Relaxed structures from a DFT study of MoOCl4 adsorbed on Mo(110) precovered with 10.7 O per nm²

They can include metastable forms and reference structures, such as a clean host or a free molecule. Learned potentials proposed many of the starting structures, and made any amorphous part.

A slab (Cl4Mo65O13, net moment 0.6 μB), relaxed in rev-vdW-DF2 with the first 32 atoms held:
82
Lattice="10.9074 0 0 -3.6358 10.2836 0 0 0 25" pbc="T T F"
Mo 0 0 6
Mo 2.727 0 6
Mo 5.454 0 6
Mo 8.181 0 6
Mo -0.909 2.571 6
Mo 1.818 2.571 6
Mo 4.545 2.571 6
Mo 7.272 2.571 6
Mo -1.818 5.142 6
Mo 0.909 5.142 6
Mo 3.636 5.142 6
Mo 6.363 5.142 6
Mo -2.727 7.713 6
Mo 0 7.713 6
Mo 2.727 7.713 6
Mo 5.454 7.713 6
Mo 0.909 1.285 8.226
Mo 3.636 1.285 8.226
Mo 6.363 1.285 8.226
Mo 9.089 1.285 8.226
Mo 0 3.856 8.226
Mo 2.727 3.856 8.226
Mo 5.454 3.856 8.226
Mo 8.181 3.856 8.226
Mo -0.909 6.427 8.226
Mo 1.818 6.427 8.226
Mo 4.545 6.427 8.226
Mo 7.272 6.427 8.226
Mo -1.818 8.998 8.226
Mo 0.909 8.998 8.226
Mo 3.636 8.998 8.226
Mo 6.363 8.998 8.226
Mo 2.803 0.004 10.444
Mo 1.83 2.557 10.449
Mo 9.997 2.562 10.441
Mo -3.564 10.279 10.444
Mo 4.618 10.274 10.434
Mo 5.534 0.02 10.452
Mo 4.545 2.565 10.468
Mo 7.258 2.577 10.454
Mo 9.054 5.144 10.512
Mo 0.88 5.152 10.505
Mo 3.607 5.152 10.479
Mo 6.313 5.161 10.497
Mo -2.671 7.674 10.488
Mo 0.055 7.71 10.47
Mo 2.784 7.689 10.457
Mo 5.525 7.704 10.451
Mo 8.098 3.761 12.646
Mo -1.466 9.033 12.63
Mo 1.284 8.982 12.589
Mo 3.995 8.995 12.616
Mo 6.743 9.002 12.622
Mo 1.033 1.209 12.699
Mo 6.494 1.223 12.698
Mo 9.202 1.264 12.697
Mo -0.044 3.736 12.666
Mo 2.653 3.696 12.676
Mo 5.423 3.772 12.74
Mo 3.776 1.193 12.777
Mo 4.048 6.322 12.796
Mo -1.389 6.421 12.936
Mo 1.319 6.383 12.915
Mo 6.784 6.363 12.912
O 5.371 7.666 13.625
O -0.051 7.801 13.702
O 2.631 7.813 13.682
O -2.771 7.833 13.754
O 2.357 0.311 13.924
O 7.857 0.283 13.851
O 10.54 0.316 13.875
O 1.252 2.846 13.892
O 9.423 2.9 13.863
O -0.031 5.322 13.937
O 2.703 5.309 13.874
O 8.166 5.317 13.881
O 3.977 2.856 13.965
Cl 5.126 0.239 14.792
Mo 5.769 2.635 15.076
Cl 5.589 5.075 15.072
Cl 7.68 2.433 16.22
Cl 4.274 2.608 16.858

A slab (Cl4Mo65O13, net moment 0.6 μB), relaxed in rev-vdW-DF2 with the first 32 atoms held:
82
Lattice="10.9074 0 0 -3.6358 10.2836 0 0 0 25" pbc="T T F"
Mo 0 0 6
Mo 2.727 0 6
Mo 5.454 0 6
Mo 8.181 0 6
Mo -0.909 2.571 6
Mo 1.818 2.571 6
Mo 4.545 2.571 6
Mo 7.272 2.571 6
Mo -1.818 5.142 6
Mo 0.909 5.142 6
Mo 3.636 5.142 6
Mo 6.363 5.142 6
Mo -2.727 7.713 6
Mo 0 7.713 6
Mo 2.727 7.713 6
Mo 5.454 7.713 6
Mo 0.909 1.285 8.226
Mo 3.636 1.285 8.226
Mo 6.363 1.285 8.226
Mo 9.089 1.285 8.226
Mo 0 3.856 8.226
Mo 2.727 3.856 8.226
Mo 5.454 3.856 8.226
Mo 8.181 3.856 8.226
Mo -0.909 6.427 8.226
Mo 1.818 6.427 8.226
Mo 4.545 6.427 8.226
Mo 7.272 6.427 8.226
Mo -1.818 8.998 8.226
Mo 0.909 8.998 8.226
Mo 3.636 8.998 8.226
Mo 6.363 8.998 8.226
Mo 7.294 2.554 10.448
Mo 6.377 5.149 10.444
Mo 1.856 2.538 10.47
Mo -0.887 2.556 10.463
Mo 4.562 2.55 10.452
Mo -1.802 5.124 10.474
Mo 0.931 5.123 10.457
Mo 3.676 5.122 10.476
Mo -2.712 7.699 10.475
Mo 0.021 7.704 10.475
Mo 2.776 7.68 10.465
Mo 5.467 7.699 10.498
Mo -3.622 10.267 10.474
Mo -0.887 10.273 10.464
Mo 1.844 10.273 10.481
Mo 4.57 10.267 10.463
Mo 5.595 3.747 12.643
Mo 0.979 8.86 12.632
Mo 1 1.199 12.703
Mo 6.447 1.206 12.677
Mo 9.149 1.299 12.726
Mo 0.128 3.804 12.692
Mo 2.812 3.774 12.691
Mo 8.273 3.872 12.674
Mo 1.923 6.3 12.691
Mo -0.803 6.37 12.72
Mo 7.381 6.398 12.702
Mo -1.737 8.939 12.723
Mo 3.701 8.94 12.722
Mo 6.461 8.962 12.708
Mo 3.736 1.16 12.801
Mo 4.677 6.361 12.83
O 7.78 0.301 13.846
O 2.289 7.978 13.845
O 2.302 0.273 13.922
O 10.474 0.353 13.879
O 1.417 2.852 13.873
O 4.129 2.891 13.897
O 9.584 2.933 13.856
O 0.507 5.444 13.894
O 3.219 5.387 13.883
O 8.706 5.464 13.877
O -0.394 8.017 13.887
O 5.032 8.049 13.908
O 7.773 8.023 13.901
Cl 5.181 0.6 14.922
Cl 5.985 5.508 14.896
Mo 5.875 2.987 15.077
Cl 7.8 2.687 16.184
Cl 4.347 3.392 16.747

A slab (Cl4Mo65O13), relaxed in rev-vdW-DF2 with the first 32 atoms held:
82
Lattice="10.9074 0 0 -3.6358 10.2836 0 0 0 25" pbc="T T F"
Mo 0 0 6
Mo 2.727 0 6
Mo 5.454 0 6
Mo 8.181 0 6
Mo -0.909 2.571 6
Mo 1.818 2.571 6
Mo 4.545 2.571 6
Mo 7.272 2.571 6
Mo -1.818 5.142 6
Mo 0.909 5.142 6
Mo 3.636 5.142 6
Mo 6.363 5.142 6
Mo -2.727 7.713 6
Mo 0 7.713 6
Mo 2.727 7.713 6
Mo 5.454 7.713 6
Mo 0.909 1.285 8.226
Mo 3.636 1.285 8.226
Mo 6.363 1.285 8.226
Mo 9.089 1.285 8.226
Mo 0 3.856 8.226
Mo 2.727 3.856 8.226
Mo 5.454 3.856 8.226
Mo 8.181 3.856 8.226
Mo -0.909 6.427 8.226
Mo 1.818 6.427 8.226
Mo 4.545 6.427 8.226
Mo 7.272 6.427 8.226
Mo -1.818 8.998 8.226
Mo 0.909 8.998 8.226
Mo 3.636 8.998 8.226
Mo 6.363 8.998 8.226
Mo -1.798 5.125 10.443
Mo 0.931 5.122 10.448
Mo -0.885 2.553 10.468
Mo 1.841 2.563 10.463
Mo 4.563 2.563 10.47
Mo 7.295 2.561 10.463
Mo 3.653 5.139 10.482
Mo 6.368 5.122 10.457
Mo -2.705 7.702 10.489
Mo 0.015 7.716 10.456
Mo 2.761 7.685 10.46
Mo 5.489 7.691 10.492
Mo -3.586 10.234 10.501
Mo -0.89 10.268 10.469
Mo 1.839 10.273 10.466
Mo 4.59 10.257 10.478
Mo -0.913 6.327 12.6
Mo 7.322 6.327 12.635
Mo 6.483 1.221 12.717
Mo 9.221 1.205 12.697
Mo 1.031 1.25 12.689
Mo 3.75 1.259 12.706
Mo 8.24 3.747 12.709
Mo 0.066 3.787 12.706
Mo 2.798 3.8 12.707
Mo 5.528 3.757 12.713
Mo 1.817 6.385 12.712
Mo 1.066 8.988 12.659
Mo 3.785 8.954 12.677
Mo 4.606 6.354 12.779
Mo 6.569 8.882 12.832
Mo -1.624 8.972 12.859
O 0.411 5.485 13.848
O 2.349 8.033 13.832
O 5.074 0.313 13.883
O 7.802 0.281 13.876
O 10.55 0.303 13.881
O 2.326 0.381 13.915
O 6.847 2.815 13.897
O 9.556 2.842 13.884
O 1.377 2.887 13.889
O 4.114 2.879 13.909
O 3.131 5.451 13.883
O 5.053 8.039 13.881
O 8.638 5.463 13.957
Cl 5.88 5.441 14.677
Mo -2.353 7.169 14.971
Cl -0.341 8.355 15.03
Cl 7.086 8.519 16.011
Cl -1.58 5.985 16.791

A slab (Cl4Mo65O13), relaxed in rev-vdW-DF2 with the first 32 atoms held:
82
Lattice="10.9074 0 0 -3.6358 10.2836 0 0 0 25" pbc="T T F"
Mo 0 0 6
Mo 2.727 0 6
Mo 5.454 0 6
Mo 8.181 0 6
Mo -0.909 2.571 6
Mo 1.818 2.571 6
Mo 4.545 2.571 6
Mo 7.272 2.571 6
Mo -1.818 5.142 6
Mo 0.909 5.142 6
Mo 3.636 5.142 6
Mo 6.363 5.142 6
Mo -2.727 7.713 6
Mo 0 7.713 6
Mo 2.727 7.713 6
Mo 5.454 7.713 6
Mo 0.909 1.285 8.226
Mo 3.636 1.285 8.226
Mo 6.363 1.285 8.226
Mo 9.089 1.285 8.226
Mo 0 3.856 8.226
Mo 2.727 3.856 8.226
Mo 5.454 3.856 8.226
Mo 8.181 3.856 8.226
Mo -0.909 6.427 8.226
Mo 1.818 6.427 8.226
Mo 4.545 6.427 8.226
Mo 7.272 6.427 8.226
Mo -1.818 8.998 8.226
Mo 0.909 8.998 8.226
Mo 3.636 8.998 8.226
Mo 6.363 8.998 8.226
Mo -0.896 10.258 10.439
Mo -0.889 2.556 10.451
Mo 1.858 2.561 10.475
Mo 4.593 2.556 10.485
Mo 7.286 2.562 10.479
Mo -1.798 5.128 10.473
Mo 0.949 5.114 10.481
Mo 3.681 5.089 10.502
Mo 6.382 5.127 10.477
Mo -2.71 7.704 10.47
Mo 0.026 7.701 10.472
Mo 2.749 7.693 10.464
Mo 5.475 7.703 10.458
Mo -3.625 10.275 10.46
Mo 1.847 10.269 10.462
Mo 4.558 10.27 10.458
Mo 3.672 1.177 12.63
Mo 0.98 1.212 12.68
Mo 6.344 1.177 12.67
Mo 9.131 1.267 12.703
Mo 0.126 3.808 12.689
Mo 8.327 3.859 12.659
Mo 1.936 6.338 12.716
Mo -0.789 6.377 12.727
Mo 4.66 6.378 12.679
Mo 7.397 6.416 12.69
Mo -1.737 8.924 12.701
Mo 0.982 8.866 12.707
Mo 3.709 8.904 12.709
Mo 6.425 8.97 12.717
Mo 2.93 3.718 12.835
Mo 5.641 3.814 12.89
O 2.289 0.31 13.873
O 10.486 0.339 13.857
O 1.405 2.855 13.859
O 9.589 2.916 13.86
O 0.538 5.421 13.891
O 3.284 5.429 13.881
O 5.963 5.53 13.892
O 8.697 5.465 13.883
O -0.429 7.998 13.914
O 2.298 7.966 13.897
O 5.029 7.987 13.872
O 7.752 8.051 13.895
O 4.913 0.323 14.005
Cl 7.712 0.35 14.568
Mo 4.827 2.038 15.001
Cl 6.77 3.311 15.166
Cl 3.247 3.295 15.975
Cl 5.402 0.9 16.929

A slab (Mo64O12), relaxed in rev-vdW-DF2 with the first 32 atoms held:
76
Lattice="10.9074 0 0 -3.6358 10.2836 0 0 0 25" pbc="T T F"
Mo 0 0 6
Mo 2.727 0 6
Mo 5.454 0 6
Mo 8.181 0 6
Mo -0.909 2.571 6
Mo 1.818 2.571 6
Mo 4.545 2.571 6
Mo 7.272 2.571 6
Mo -1.818 5.142 6
Mo 0.909 5.142 6
Mo 3.636 5.142 6
Mo 6.363 5.142 6
Mo -2.727 7.713 6
Mo 0 7.713 6
Mo 2.727 7.713 6
Mo 5.454 7.713 6
Mo 0.909 1.285 8.226
Mo 3.636 1.285 8.226
Mo 6.363 1.285 8.226
Mo 9.089 1.285 8.226
Mo 0 3.856 8.226
Mo 2.727 3.856 8.226
Mo 5.454 3.856 8.226
Mo 8.181 3.856 8.226
Mo -0.909 6.427 8.226
Mo 1.818 6.427 8.226
Mo 4.545 6.427 8.226
Mo 7.272 6.427 8.226
Mo -1.818 8.998 8.226
Mo 0.909 8.998 8.226
Mo 3.636 8.998 8.226
Mo 6.363 8.998 8.226
Mo 7.3 2.537 10.429
Mo 4.547 2.58 10.446
Mo 6.363 5.135 10.448
Mo 1.845 10.275 10.449
Mo 0.002 0 10.476
Mo -0.895 2.552 10.479
Mo 1.836 2.565 10.484
Mo -1.806 5.121 10.481
Mo 0.946 5.104 10.487
Mo 3.663 5.131 10.47
Mo -2.712 7.709 10.481
Mo 0.032 7.692 10.495
Mo 2.774 7.689 10.473
Mo 5.452 7.717 10.471
Mo -0.89 10.278 10.464
Mo 4.57 10.269 10.458
Mo 3.69 1.127 12.628
Mo 6.345 1.284 12.573
Mo 5.551 3.791 12.555
Mo 7.348 6.466 12.64
Mo 0.96 8.876 12.649
Mo 0.953 1.187 12.721
Mo 0.095 3.784 12.719
Mo 8.215 3.919 12.669
Mo 1.929 6.281 12.704
Mo -0.778 6.363 12.734
Mo -1.76 8.935 12.741
Mo 3.651 8.995 12.724
Mo 6.429 9.024 12.719
Mo 9.079 1.332 12.75
Mo 2.821 3.711 12.803
Mo 4.732 6.429 12.793
O 4.228 4.75 13.819
O 2.28 7.941 13.843
O 2.353 0.299 13.889
O 7.579 0.411 13.853
O 10.412 0.38 13.922
O 1.449 2.837 13.908
O 9.492 2.984 13.886
O 0.545 5.42 13.91
O 8.624 5.532 13.859
O -0.404 8.021 13.896
O 5.005 8.037 13.902
O 7.72 8.037 13.897
